Relaxed structures: K0.5Na0.5Nb0.5Sb0.5O3/CaSnO3 on BiAl0.25Sc0.75O3(001)

Each layer is strained to the substrate's lattice, and an alloy is one ordered cell. In a superlattice, the layers' middles were held while the interfaces relaxed.

Bulk K0.5Na0.5Nb0.5Sb0.5O3, strained in its (001) plane, started from a⁻a⁻c⁻ tilts (K0.5Na0.5Nb0.5Sb0.5O3), relaxed in r2SCAN:
{"group": "P2/m", "cell": {"a": 5.61, "b": 5.61, "c": 7.888, "beta": 90.0}, "sites": [["K", "2m", 0.5, 0, 0.75], ["Na", "2n", 0, 0.5, 0.75], ["Nb", "1a", 0, 0, 0], ["Nb", "1h", 0.5, 0.5, 0.5], ["O", "2m", 0.0001, 0, 0.7498], ["O", "2n", 0.4998, 0.5, 0.7502], ["O", "4o", 0.2471, 0.2525, 0.4999], ["O", "4o", 0.2476, 0.2529, 0.0001], ["Sb", "1c", 0, 0, 0.5], ["Sb", "1e", 0.5, 0.5, 0]]}

A superlattice of the two layers (11 Ca, 7 K, 6 Na, 6 Nb, 72 O, 7 Sb and 11 Sn atoms), relaxed in r2SCAN:
120
Lattice="5.61 0 0 0 5.61 0 0 0 47.3187" pbc="T T T"
O 3.926 1.259 0.37
O 4.335 4.019 0.407
Ca 5.544 2.579 1.904
O 0.477 0.233 1.967
O 2.286 2.923 1.955
Ca 2.812 5.369 1.953
O 3.89 1.107 3.549
O 4.492 3.919 3.519
Sn 5.584 0.008 3.942
Sn 2.813 2.8 3.952
O 1.684 4.485 4.306
O 1.117 1.674 4.362
Ca 2.734 0.267 5.9
O 3.379 2.599 5.917
Ca 0.061 3.073 5.913
O 5.035 5.394 5.913
O 1.122 1.674 7.462
O 1.683 4.479 7.462
Sn 0 0 7.885
Sn 2.805 2.805 7.885
O 3.927 1.131 8.308
O 4.488 3.936 8.308
O 0.576 0.21 9.856
Ca 5.547 2.534 9.856
O 2.229 3.015 9.856
Ca 2.868 5.339 9.856
O 3.927 1.131 11.404
O 4.488 3.936 11.404
Sn 0 0 11.827
Sn 2.805 2.805 11.827
O 1.122 1.674 12.25
O 1.683 4.479 12.25
Ca 2.742 0.271 13.798
O 3.381 2.595 13.798
Ca 0.063 3.076 13.798
O 5.034 5.4 13.798
O 1.123 1.668 15.321
O 1.678 4.479 15.348
Sn 5.602 0.009 15.764
Sn 2.8 2.801 15.763
O 3.914 1.124 16.186
O 4.48 3.942 16.212
O 0.554 0.224 17.727
O 2.228 2.99 17.719
Ca 2.848 5.333 17.737
Ca 5.529 2.571 17.795
O 3.93 1.17 19.299
O 4.391 3.979 19.377
Sn 5.597 0.007 19.686
Sn 2.737 2.777 19.704
O 1.519 4.36 20.023
O 1.032 1.709 20.08
K 2.792 0.097 21.689
O 3.257 2.811 21.744
Ca 0.037 3.055 21.675
O 5.357 5.497 21.777
O 1.317 1.531 23.462
O 1.465 4.246 23.5
Nb 5.595 0.042 23.673
Sb 2.836 2.828 23.668
O 4.172 1.353 23.827
O 4.343 4.095 23.879
O 2.619 2.789 25.627
O 0.151 0.036 25.652
Na 0.018 2.832 25.694
K 2.811 5.598 25.658
O 4.224 1.422 27.546
O 4.23 4.19 27.527
Sb 0.004 0.005 27.607
Nb 2.788 2.805 27.606
O 1.389 1.422 27.69
O 1.392 4.199 27.668
K 2.81 0.001 29.579
O 2.866 2.812 29.574
Na 5.583 2.811 29.588
O 5.57 5.603 29.571
Nb 0 0 31.543
O 1.389 1.418 31.541
O 4.222 1.419 31.544
Sb 2.805 2.805 31.543
O 1.388 4.191 31.542
O 4.221 4.192 31.544
O 0.002 0 33.516
K 2.805 0 33.516
Na 0 2.805 33.515
O 2.803 2.805 33.513
Sb 0 0 35.487
O 1.386 1.416 35.488
O 4.224 1.416 35.486
Nb 2.805 2.805 35.487
O 1.386 4.194 35.488
O 4.224 4.194 35.485
K 2.805 0 37.458
O 5.608 0 37.457
Na 0 2.805 37.459
O 2.807 2.805 37.46
Nb 0.008 0.006 39.434
O 1.384 1.422 39.385
O 4.216 1.42 39.45
Sb 2.799 2.806 39.432
O 1.384 4.194 39.409
O 4.218 4.192 39.471
O 0.08 0.038 41.404
K 2.807 0.003 41.394
Na 0.026 2.804 41.396
O 2.696 2.78 41.399
O 4.257 4.165 43.215
O 4.206 1.399 43.295
Sb 0.004 0.005 43.378
Nb 2.832 2.819 43.368
O 1.426 4.217 43.428
O 1.363 1.454 43.491
Na 5.594 2.893 45.201
K 2.795 0.067 45.299
O 5.41 5.452 45.308
O 3.073 2.845 45.359
O 1.08 1.783 47.05
O 1.69 4.484 47.245
Sn 0.005 0.012 47.298
Sb 2.74 2.825 47.311
